Relaxed structures from a DFT study of interstitial B at the 1/2⟨110⟩ 60° dislocation in Ir (Fm-3m)

They can include metastable forms and reference structures, such as a clean host or a free molecule. Learned potentials proposed many of the starting structures, and made any amorphous part.

The defect in the dipole's cell (BIr630), relaxed in PBEsol with the first 411 atoms held:
631
Lattice="41.2196 0 -0.6772 1.2199 26.5685 0.7014 0 0 8.1259" pbc="T T T"
Ir 27.737 5.492 -0.171
Ir 22.82 5.698 -0.175
Ir 40.429 3.069 -0.131
Ir 37.247 5.254 -0.142
Ir 34.148 7.5 -0.118
Ir 38.822 7.468 -0.115
Ir 29.502 7.641 -0.119
Ir 24.94 7.872 -0.109
Ir 20.484 8.04 -0.073
Ir 35.735 9.694 -0.085
Ir 40.367 9.702 -0.11
Ir 31.114 9.81 -0.072
Ir 26.536 10.019 -0.053
Ir 16.011 7.983 0.024
Ir 21.998 10.23 -0.01
Ir 28.119 12.183 -0.007
Ir 23.564 12.403 0.025
Ir 17.475 10.246 0.074
Ir 19.005 12.484 0.07
Ir 25.146 14.57 0.064
Ir 15.953 14.682 0.139
Ir 20.551 14.695 0.09
Ir 22.118 16.889 0.12
Ir 12.946 10.178 0.213
Ir 14.444 12.432 0.158
Ir 11.351 14.57 0.23
Ir 11.497 7.925 0.259
Ir 9.859 12.287 0.304
Ir 8.376 9.992 0.387
Ir 5.27 12.09 0.448
Ir 6.76 14.384 0.36
Ir 3.665 16.476 0.445
Ir 2.274 7.549 0.544
Ir 6.922 7.704 0.468
Ir 3.773 9.811 0.503
Ir 2.172 14.21 0.516
Ir 2.463 0.949 0.604
Ir 3.997 3.19 0.607
Ir 0.762 5.301 0.563
Ir 5.506 5.436 0.586
Ir 0.671 11.952 0.553
Ir 7.292 1.122 0.678
Ir 8.803 3.365 0.669
Ir 10.305 5.602 0.677
Ir 12.145 1.304 0.775
Ir 17.028 1.386 0.948
Ir 13.699 3.519 0.879
Ir 21.9 1.357 1.022
Ir 18.641 3.585 1.041
Ir 23.597 3.489 1.104
Ir 15.245 5.711 1.092
Ir 39.614 5.263 1.228
Ir 25.317 5.599 1.183
Ir 20.22 5.746 1.175
Ir 36.484 7.469 1.239
Ir 41.159 7.496 1.235
Ir 31.819 7.558 1.235
Ir 27.206 7.746 1.238
Ir 18.258 8.008 1.315
Ir 22.705 7.995 1.259
Ir 33.421 9.737 1.276
Ir 38.051 9.682 1.26
Ir 28.818 9.905 1.289
Ir 24.265 10.141 1.319
Ir 39.591 11.913 1.266
Ir 3.972 20.985 1.343
Ir 19.733 10.259 1.379
Ir 25.842 12.299 1.363
Ir 21.284 12.469 1.398
Ir 22.851 14.649 1.43
Ir 5.482 23.209 1.39
Ir 6.988 25.452 1.382
Ir 13.752 7.978 1.495
Ir 15.216 10.219 1.49
Ir 16.726 12.467 1.462
Ir 13.652 14.636 1.533
Ir 18.251 14.704 1.465
Ir 15.171 16.891 1.512
Ir 19.802 16.921 1.481
Ir 12.038 19.034 1.535
Ir 16.707 19.131 1.51
Ir 21.382 19.122 1.511
Ir 8.789 21.141 1.481
Ir 13.537 21.285 1.504
Ir 18.272 21.353 1.531
Ir 10.291 23.387 1.456
Ir 15.081 23.522 1.514
Ir 11.82 25.629 1.454
Ir 12.154 12.372 1.579
Ir 9.054 14.484 1.645
Ir 10.546 16.768 1.584
Ir 7.398 18.868 1.626
Ir 19.867 23.557 1.579
Ir 16.652 25.742 1.564
Ir 21.483 25.749 1.647
Ir 9.222 7.81 1.74
Ir 10.664 10.097 1.656
Ir 7.565 12.187 1.735
Ir 5.95 16.577 1.71
Ir 6.079 9.893 1.807
Ir 4.466 14.286 1.794
Ir 1.602 3.119 1.934
Ir 3.131 5.362 1.928
Ir 4.603 7.618 1.871
Ir 1.461 9.747 1.895
Ir 2.972 12.011 1.86
Ir 2.84 18.652 1.851
Ir 4.875 1.031 1.997
Ir 6.399 3.274 1.99
Ir 7.892 5.521 1.958
Ir 9.719 1.218 2.072
Ir 11.224 3.461 2.081
Ir 14.583 1.353 2.225
Ir 19.468 1.397 2.347
Ir 16.165 3.555 2.34
Ir 12.782 5.647 2.277
Ir 21.138 3.581 2.435
Ir 27.737 5.492 2.538
Ir 17.706 5.741 2.507
Ir 22.82 5.698 2.534
Ir 40.429 3.069 2.577
Ir 37.247 5.254 2.567
Ir 34.148 7.5 2.59
Ir 38.822 7.468 2.594
Ir 29.502 7.641 2.589
Ir 24.94 7.872 2.6
Ir 20.484 8.04 2.636
Ir 35.735 9.694 2.624
Ir 40.367 9.702 2.598
Ir 31.114 9.81 2.636
Ir 16.011 7.983 2.732
Ir 26.536 10.019 2.656
Ir 21.998 10.23 2.698
Ir 28.119 12.183 2.702
Ir 23.564 12.403 2.733
Ir 4.559 25.355 2.693
Ir 17.475 10.246 2.783
Ir 19.005 12.484 2.778
Ir 25.146 14.57 2.772
Ir 15.953 14.682 2.848
Ir 20.551 14.695 2.799
Ir 17.486 16.921 2.847
Ir 22.118 16.889 2.828
Ir 6.395 21.055 2.807
Ir 11.166 21.22 2.848
Ir 7.888 23.301 2.78
Ir 12.688 23.464 2.837
Ir 9.407 25.544 2.772
Ir 12.946 10.178 2.922
Ir 14.444 12.432 2.867
Ir 11.351 14.57 2.938
Ir 12.857 16.839 2.896
Ir 9.711 18.96 2.923
Ir 14.371 19.093 2.871
Ir 19.045 19.142 2.863
Ir 15.905 21.333 2.87
Ir 20.639 21.343 2.898
Ir 17.475 23.554 2.904
Ir 14.233 25.7 2.857
Ir 11.497 7.925 2.968
Ir 9.859 12.287 3.013
Ir 8.244 16.68 2.993
Ir 22.258 23.529 2.953
Ir 19.07 25.762 2.969
Ir 8.376 9.992 3.096
Ir 6.76 14.384 3.069
Ir 5.106 18.754 3.079
Ir 6.922 7.704 3.177
Ir 3.773 9.811 3.212
Ir 5.27 12.09 3.156
Ir 2.172 14.21 3.225
Ir 3.665 16.476 3.154
Ir 2.463 0.949 3.312
Ir 3.997 3.19 3.316
Ir 0.762 5.301 3.272
Ir 5.506 5.436 3.295
Ir 2.274 7.549 3.253
Ir 0.671 11.952 3.262
Ir 7.292 1.122 3.386
Ir 8.803 3.365 3.377
Ir 10.305 5.602 3.386
Ir 12.145 1.304 3.484
Ir 13.699 3.519 3.587
Ir 17.028 1.386 3.657
Ir 21.9 1.357 3.731
Ir 18.641 3.585 3.749
Ir 23.597 3.489 3.813
Ir 15.245 5.711 3.801
Ir 39.614 5.263 3.937
Ir 25.317 5.599 3.892
Ir 20.22 5.746 3.883
Ir 36.484 7.469 3.947
Ir 41.159 7.496 3.944
Ir 31.819 7.558 3.943
Ir 27.206 7.746 3.947
Ir 18.258 8.008 4.023
Ir 22.705 7.995 3.968
Ir 33.421 9.737 3.985
Ir 38.051 9.682 3.968
Ir 28.818 9.905 3.998
Ir 24.265 10.141 4.028
Ir 39.591 11.913 3.974
Ir 19.733 10.259 4.088
Ir 25.842 12.299 4.071
Ir 21.284 12.469 4.106
Ir 22.851 14.649 4.139
Ir 3.972 20.985 4.051
Ir 5.482 23.209 4.098
Ir 6.988 25.452 4.091
Ir 13.752 7.978 4.203
Ir 15.216 10.219 4.199
Ir 16.726 12.467 4.17
Ir 13.652 14.636 4.241
Ir 18.251 14.704 4.174
Ir 15.171 16.891 4.221
Ir 19.802 16.921 4.19
Ir 12.038 19.034 4.244
Ir 16.707 19.132 4.218
Ir 21.382 19.122 4.219
Ir 8.789 21.141 4.19
Ir 13.537 21.285 4.213
Ir 18.272 21.353 4.239
Ir 10.291 23.387 4.164
Ir 15.081 23.522 4.222
Ir 11.82 25.629 4.163
Ir 12.154 12.372 4.288
Ir 10.546 16.768 4.292
Ir 7.398 18.868 4.335
Ir 19.867 23.557 4.287
Ir 16.652 25.742 4.273
Ir 9.222 7.81 4.449
Ir 10.664 10.097 4.365
Ir 7.565 12.187 4.444
Ir 9.054 14.484 4.353
Ir 5.95 16.577 4.419
Ir 21.483 25.749 4.355
Ir 6.079 9.893 4.516
Ir 4.466 14.286 4.503
Ir 1.602 3.119 4.642
Ir 3.131 5.362 4.637
Ir 4.603 7.618 4.579
Ir 1.461 9.747 4.604
Ir 2.972 12.011 4.569
Ir 2.84 18.652 4.56
Ir 4.875 1.031 4.705
Ir 6.399 3.274 4.699
Ir 7.892 5.521 4.667
Ir 9.719 1.218 4.78
Ir 11.224 3.461 4.79
Ir 14.583 1.353 4.933
Ir 16.165 3.555 5.048
Ir 12.782 5.647 4.985
Ir 19.468 1.397 5.056
Ir 21.138 3.581 5.144
Ir 27.737 5.492 5.246
Ir 17.706 5.741 5.216
Ir 22.82 5.698 5.243
Ir 40.429 3.069 5.286
Ir 37.247 5.254 5.275
Ir 34.148 7.5 5.299
Ir 38.822 7.468 5.302
Ir 29.502 7.641 5.298
Ir 24.94 7.872 5.308
Ir 20.484 8.04 5.344
Ir 35.735 9.694 5.333
Ir 40.367 9.702 5.307
Ir 31.114 9.81 5.345
Ir 16.011 7.983 5.441
Ir 26.536 10.019 5.365
Ir 21.998 10.23 5.407
Ir 28.119 12.183 5.411
Ir 23.564 12.403 5.442
Ir 4.559 25.355 5.402
Ir 17.475 10.246 5.492
Ir 19.005 12.484 5.487
Ir 25.146 14.57 5.481
Ir 20.551 14.695 5.508
Ir 22.118 16.889 5.537
Ir 6.395 21.055 5.516
Ir 7.888 23.301 5.489
Ir 12.688 23.464 5.546
Ir 9.407 25.544 5.481
Ir 12.946 10.178 5.63
Ir 14.444 12.432 5.576
Ir 11.351 14.57 5.647
Ir 15.953 14.682 5.556
Ir 12.857 16.839 5.605
Ir 17.486 16.921 5.556
Ir 9.711 18.96 5.631
Ir 14.371 19.093 5.58
Ir 19.045 19.142 5.572
Ir 11.166 21.22 5.557
Ir 15.905 21.333 5.579
Ir 20.639 21.343 5.607
Ir 17.475 23.554 5.613
Ir 14.233 25.7 5.565
Ir 11.497 7.925 5.676
Ir 9.859 12.287 5.722
Ir 8.244 16.68 5.702
Ir 22.258 23.529 5.662
Ir 19.07 25.762 5.678
Ir 8.376 9.992 5.804
Ir 6.76 14.384 5.778
Ir 5.106 18.754 5.788
Ir 6.922 7.704 5.885
Ir 3.773 9.811 5.921
Ir 5.27 12.09 5.865
Ir 2.172 14.21 5.933
Ir 3.665 16.476 5.862
Ir 2.463 0.949 6.021
Ir 3.997 3.19 6.024
Ir 0.762 5.301 5.981
Ir 5.506 5.436 6.003
Ir 2.274 7.549 5.961
Ir 0.671 11.952 5.971
Ir 7.292 1.122 6.095
Ir 8.803 3.365 6.086
Ir 10.305 5.602 6.094
Ir 12.145 1.304 6.192
Ir 13.699 3.519 6.296
Ir 17.028 1.386 6.366
Ir 21.9 1.357 6.439
Ir 23.597 3.489 6.521
Ir 18.641 3.585 6.458
Ir 15.245 5.711 6.509
Ir 39.614 5.263 6.645
Ir 25.317 5.599 6.6
Ir 20.22 5.746 6.592
Ir 36.484 7.469 6.656
Ir 41.159 7.496 6.652
Ir 31.819 7.558 6.652
Ir 27.206 7.746 6.655
Ir 18.258 8.008 6.732
Ir 22.705 7.995 6.677
Ir 33.421 9.737 6.694
Ir 38.051 9.682 6.677
Ir 28.818 9.905 6.707
Ir 24.265 10.141 6.737
Ir 39.591 11.913 6.683
Ir 19.733 10.259 6.796
Ir 25.842 12.299 6.78
Ir 21.284 12.469 6.815
Ir 22.851 14.649 6.848
Ir 3.972 20.985 6.76
Ir 5.482 23.209 6.807
Ir 6.988 25.452 6.799
Ir 13.752 7.978 6.912
Ir 15.216 10.219 6.908
Ir 16.726 12.467 6.879
Ir 18.251 14.704 6.882
Ir 15.171 16.891 6.929
Ir 19.802 16.921 6.899
Ir 16.707 19.132 6.927
Ir 21.382 19.122 6.928
Ir 8.789 21.141 6.899
Ir 13.537 21.285 6.922
Ir 18.272 21.353 6.948
Ir 10.291 23.387 6.873
Ir 15.081 23.522 6.931
Ir 11.82 25.629 6.871
Ir 12.154 12.372 6.997
Ir 13.652 14.636 6.95
Ir 10.546 16.768 7.001
Ir 7.398 18.868 7.043
Ir 12.038 19.034 6.952
Ir 19.867 23.557 6.996
Ir 16.652 25.742 6.982
Ir 10.664 10.097 7.074
Ir 9.054 14.484 7.062
Ir 5.95 16.577 7.128
Ir 21.483 25.749 7.064
Ir 9.222 7.81 7.158
Ir 6.079 9.893 7.224
Ir 7.565 12.187 7.153
Ir 4.466 14.286 7.211
Ir 3.131 5.362 7.346
Ir 4.603 7.618 7.288
Ir 1.461 9.747 7.313
Ir 2.972 12.011 7.277
Ir 2.84 18.652 7.269
Ir 4.875 1.031 7.414
Ir 1.602 3.119 7.351
Ir 6.399 3.274 7.407
Ir 7.892 5.521 7.376
Ir 9.719 1.218 7.489
Ir 11.224 3.461 7.498
Ir 14.583 1.353 7.642
Ir 12.782 5.647 7.694
Ir 19.468 1.397 7.765
Ir 16.165 3.555 7.757
Ir 21.138 3.581 7.852
Ir 17.706 5.741 7.925
Ir 4.559 25.355 8.11
Ir 6.395 21.055 8.225
Ir 7.888 23.301 8.198
Ir 9.407 25.544 8.19
Ir 12.857 16.839 8.313
Ir 17.486 16.921 8.265
Ir 9.711 18.96 8.34
Ir 14.371 19.093 8.289
Ir 19.045 19.142 8.28
Ir 11.166 21.22 8.266
Ir 15.905 21.333 8.287
Ir 20.639 21.343 8.316
Ir 12.688 23.464 8.254
Ir 17.475 23.554 8.321
Ir 14.233 25.7 8.274
Ir 8.244 16.68 8.411
Ir 22.258 23.529 8.371
Ir 19.07 25.762 8.387
Ir 5.106 18.754 8.497
Ir 29.193 1.036 -0.29
Ir 24.335 1.263 -0.313
Ir 34.026 0.858 -0.25
Ir 38.862 0.864 -0.178
Ir 35.645 3.054 -0.187
Ir 30.859 3.16 -0.221
Ir 26.029 3.376 -0.238
Ir 32.511 5.318 -0.16
Ir 37.292 11.902 -0.065
Ir 38.822 14.133 -0.056
Ir 40.336 16.375 -0.079
Ir 41.803 18.619 -0.063
Ir 32.692 11.981 -0.032
Ir 34.264 14.148 0.001
Ir 29.705 14.349 0.036
Ir 35.817 16.35 0.023
Ir 31.278 16.498 0.081
Ir 26.721 16.736 0.108
Ir 32.854 18.62 0.141
Ir 37.295 18.607 0.093
Ir 28.323 18.893 0.159
Ir 23.709 19.074 0.16
Ir 35.415 20.834 0.233
Ir 30.065 21.049 0.229
Ir 25.357 21.242 0.209
Ir 40.295 20.888 0.3
Ir 31.886 23.151 0.3
Ir 27.044 23.384 0.27
Ir 28.727 25.503 0.342
Ir 23.891 25.697 0.314
Ir 36.908 23.03 0.37
Ir 33.608 25.244 0.374
Ir 41.825 23.081 0.495
Ir 38.501 25.23 0.452
Ir 36.436 0.844 1.132
Ir 31.62 0.923 1.081
Ir 26.765 1.153 1.055
Ir 33.254 3.087 1.15
Ir 28.45 3.264 1.124
Ir 38.033 3.048 1.193
Ir 34.879 5.273 1.202
Ir 30.133 5.393 1.188
Ir 34.992 11.922 1.308
Ir 30.399 12.069 1.334
Ir 36.543 14.126 1.333
Ir 41.103 14.159 1.252
Ir 38.075 16.357 1.331
Ir 2.146 25.287 1.278
Ir 31.982 14.232 1.374
Ir 27.427 14.462 1.405
Ir 33.553 16.386 1.414
Ir 39.546 18.611 1.388
Ir 29.005 16.625 1.45
Ir 24.423 16.826 1.468
Ir 35.067 18.564 1.477
Ir 30.605 18.784 1.508
Ir 26.024 18.998 1.515
Ir 32.51 20.906 1.569
Ir 37.87 20.87 1.603
Ir 27.72 21.149 1.569
Ir 22.995 21.307 1.555
Ir 29.451 23.281 1.634
Ir 24.643 23.471 1.614
Ir 34.334 22.959 1.662
Ir 31.16 25.384 1.708
Ir 26.305 25.608 1.684
Ir 39.379 23.062 1.766
Ir 36.048 25.201 1.764
Ir 0.059 0.895 1.909
Ir 1.385 16.408 1.884
Ir 40.939 25.253 1.865
Ir 29.192 1.037 2.42
Ir 24.335 1.263 2.396
Ir 34.025 0.858 2.456
Ir 38.864 0.865 2.53
Ir 35.643 3.054 2.522
Ir 30.859 3.16 2.49
Ir 26.029 3.376 2.47
Ir 32.51 5.317 2.548
Ir 1.522 20.937 2.464
Ir 37.292 11.902 2.644
Ir 40.336 16.375 2.63
Ir 41.804 18.618 2.643
Ir 32.692 11.98 2.676
Ir 34.264 14.147 2.712
Ir 38.822 14.133 2.651
Ir 29.705 14.349 2.745
Ir 35.818 16.348 2.732
Ir 3.064 23.124 2.669
Ir 31.278 16.5 2.788
Ir 26.721 16.736 2.816
Ir 32.853 18.624 2.843
Ir 37.297 18.602 2.799
Ir 28.324 18.893 2.864
Ir 23.709 19.073 2.868
Ir 35.418 20.841 2.912
Ir 30.075 21.046 2.915
Ir 25.356 21.241 2.917
Ir 40.303 20.884 3.002
Ir 31.882 23.146 2.983
Ir 27.043 23.384 2.98
Ir 28.726 25.503 3.049
Ir 23.891 25.697 3.023
Ir 36.943 23.027 3.08
Ir 33.6 25.246 3.088
Ir 41.826 23.082 3.202
Ir 38.507 25.233 3.154
Ir 36.442 0.849 3.838
Ir 31.617 0.922 3.788
Ir 26.764 1.153 3.763
Ir 28.45 3.262 3.832
Ir 33.254 3.088 3.858
Ir 38.038 3.053 3.901
Ir 34.879 5.272 3.911
Ir 30.133 5.393 3.897
Ir 34.992 11.921 4.017
Ir 30.4 12.071 4.043
Ir 36.543 14.125 4.042
Ir 41.103 14.159 3.961
Ir 38.075 16.354 4.04
Ir 2.147 25.287 3.985
Ir 31.982 14.234 4.083
Ir 27.426 14.46 4.114
Ir 33.552 16.392 4.119
Ir 39.549 18.608 4.095
Ir 29.005 16.627 4.158
Ir 24.424 16.826 4.177
Ir 35.063 18.584 4.188
Ir 30.606 18.791 4.216
Ir 26.026 18.999 4.224
Ir 32.445 20.847 4.214
Ir 37.908 20.862 4.304
Ir 27.728 21.15 4.274
Ir 22.994 21.307 4.264
Ir 34.484 23.047 4.299
Ir 29.453 23.277 4.341
Ir 24.644 23.47 4.322
Ir 31.161 25.376 4.414
Ir 26.306 25.608 4.392
Ir 39.389 23.063 4.472
Ir 36.069 25.215 4.476
Ir 0.06 0.896 4.618
Ir 1.385 16.408 4.592
Ir 40.943 25.257 4.574
Ir 29.192 1.036 5.129
Ir 24.335 1.263 5.105
Ir 34.029 0.861 5.166
Ir 38.867 0.868 5.24
Ir 35.645 3.054 5.23
Ir 30.86 3.157 5.197
Ir 26.029 3.376 5.179
Ir 1.513 20.936 5.172
Ir 32.51 5.317 5.257
Ir 40.336 16.375 5.339
Ir 37.292 11.901 5.353
Ir 32.692 11.98 5.384
Ir 38.822 14.133 5.361
Ir 34.263 14.151 5.419
Ir 35.817 16.353 5.439
Ir 41.804 18.617 5.353
Ir 3.058 23.122 5.378
Ir 29.705 14.35 5.454
Ir 31.276 16.496 5.497
Ir 26.721 16.736 5.525
Ir 37.303 18.599 5.505
Ir 32.846 18.616 5.558
Ir 28.325 18.891 5.574
Ir 23.709 19.073 5.577
Ir 35.548 20.814 5.634
Ir 30.063 21.037 5.63
Ir 25.358 21.241 5.626
Ir 40.296 20.882 5.716
B 33.64 21.767 5.681
Ir 31.842 23.161 5.705
Ir 27.037 23.383 5.688
Ir 23.89 25.697 5.731
Ir 36.982 23.049 5.791
Ir 33.609 25.259 5.794
Ir 28.724 25.501 5.758
Ir 41.815 23.082 5.911
Ir 38.518 25.244 5.866
Ir 31.616 0.922 6.501
Ir 26.764 1.153 6.471
Ir 28.45 3.262 6.541
Ir 36.44 0.848 6.55
Ir 33.255 3.087 6.567
Ir 38.037 3.053 6.61
Ir 34.879 5.272 6.62
Ir 30.133 5.393 6.605
Ir 34.992 11.922 6.725
Ir 36.543 14.127 6.749
Ir 41.103 14.159 6.67
Ir 38.075 16.354 6.749
Ir 2.145 25.286 6.695
Ir 30.399 12.07 6.751
Ir 31.982 14.232 6.792
Ir 27.426 14.459 6.822
Ir 33.552 16.391 6.831
Ir 39.547 18.608 6.807
Ir 29.005 16.626 6.869
Ir 24.424 16.826 6.886
Ir 35.065 18.578 6.892
Ir 30.603 18.787 6.927
Ir 26.025 18.999 6.931
Ir 37.895 20.868 7.028
Ir 27.728 21.15 6.986
Ir 22.995 21.307 6.972
Ir 24.644 23.471 7.032
Ir 32.413 20.847 7.051
Ir 29.453 23.278 7.051
Ir 31.161 25.376 7.124
Ir 26.305 25.608 7.101
Ir 34.464 23.046 7.155
Ir 39.381 23.065 7.19
Ir 36.067 25.214 7.177
Ir 0.059 0.895 7.327
Ir 1.385 16.408 7.301
Ir 40.939 25.255 7.284
Ir 1.511 20.937 7.879
Ir 3.061 23.122 8.085
